Relaxed crystal structures

FeCoPt (Imm2), relaxed in r2SCAN:
{"group": "Imm2", "cell": {"a": 2.823, "b": 3.099, "c": 8.9}, "sites": [["Fe", "2a", 0, 0, 0], ["Co", "2a", 0, 0, 0.3591], ["Pt", "2a", 0, 0, 0.6767]]}

Fe4Ni5Pt3 (Pmmm), relaxed in r2SCAN:
{"group": "Pmmm", "cell": {"a": 3.673, "b": 3.666, "c": 11.05}, "sites": [["Pt", "1a", 0, 0, 0], ["Pt", "2q", 0, 0, 0.3342], ["Ni", "1f", 0.5, 0.5, 0], ["Fe", "2t", 0.5, 0.5, 0.3371], ["Fe", "2s", 0.5, 0, 0.1641], ["Ni", "1d", 0.5, 0, 0.5], ["Ni", "2r", 0, 0.5, 0.1654], ["Ni", "1g", 0, 0.5, 0.5]]}

Fe2CoNiPt2 (Fdd2), relaxed in r2SCAN:
{"group": "Fdd2", "cell": {"a": 5.521, "b": 6.649, "c": 16.891}, "sites": [["Fe", "8a", 0, 0, 0], ["Fe", "8a", 0, 0, 0.4976], ["Ni", "8a", 0, 0, 0.1782], ["Co", "8a", 0, 0, 0.6745], ["Pt", "8a", 0, 0, 0.3367], ["Pt", "8a", 0, 0, 0.8371]]}

Fe2NiPt2Cu (Fdd2), relaxed in r2SCAN:
{"group": "Fdd2", "cell": {"a": 5.462, "b": 7.118, "c": 15.996}, "sites": [["Fe", "8a", 0, 0, 0.0016], ["Fe", "8a", 0, 0, 0.5], ["Ni", "8a", 0, 0, 0.1735], ["Cu", "8a", 0, 0, 0.6702], ["Pt", "8a", 0, 0, 0.3367], ["Pt", "8a", 0, 0, 0.8355]]}

Fe4Ni5Pt3 (Cmm2), relaxed in r2SCAN:
{"group": "Cmm2", "cell": {"a": 5.316, "b": 7.002, "c": 7.981}, "sites": [["Fe", "2a", 0, 0, 0], ["Fe", "2b", 0, 0.5, -0.0058], ["Fe", "4c", 0.25, 0.25, 0.5085], ["Ni", "2a", 0, 0, 0.3518], ["Ni", "2b", 0, 0.5, 0.3579], ["Ni", "4c", 0.25, 0.25, 0.8415], ["Pt", "2a", 0, 0, 0.6763], ["Ni", "2b", 0, 0.5, 0.6755], ["Pt", "4c", 0.25, 0.25, 0.1753]]}

FeNiPt (Cmmm), relaxed in r2SCAN:
{"group": "Cmmm", "cell": {"a": 11.231, "b": 3.741, "c": 3.667}, "sites": [["Fe", "4g", 0.3418, 0, 0], ["Pt", "4h", 0.1613, 0, 0.5], ["Ni", "2a", 0, 0, 0], ["Ni", "2c", 0.5, 0, 0.5]]}

FeNiPt (Cmcm), relaxed in r2SCAN:
{"group": "Cmcm", "cell": {"a": 3.641, "b": 11.178, "c": 3.78}, "sites": [["Fe", "4c", 0, 0.0941, 0.25], ["Pt", "4c", 0, 0.413, 0.25], ["Ni", "4c", 0, 0.7482, 0.25]]}

FeNiPt (Pnma), relaxed in r2SCAN:
{"group": "Pnma", "cell": {"a": 5.256, "b": 3.675, "c": 7.956}, "sites": [["Fe", "4c", 0.1166, 0.25, 0.2491], ["Pt", "4c", 0.1378, 0.25, 0.5885], ["Ni", "4c", 0.6229, 0.25, 0.5827]]}
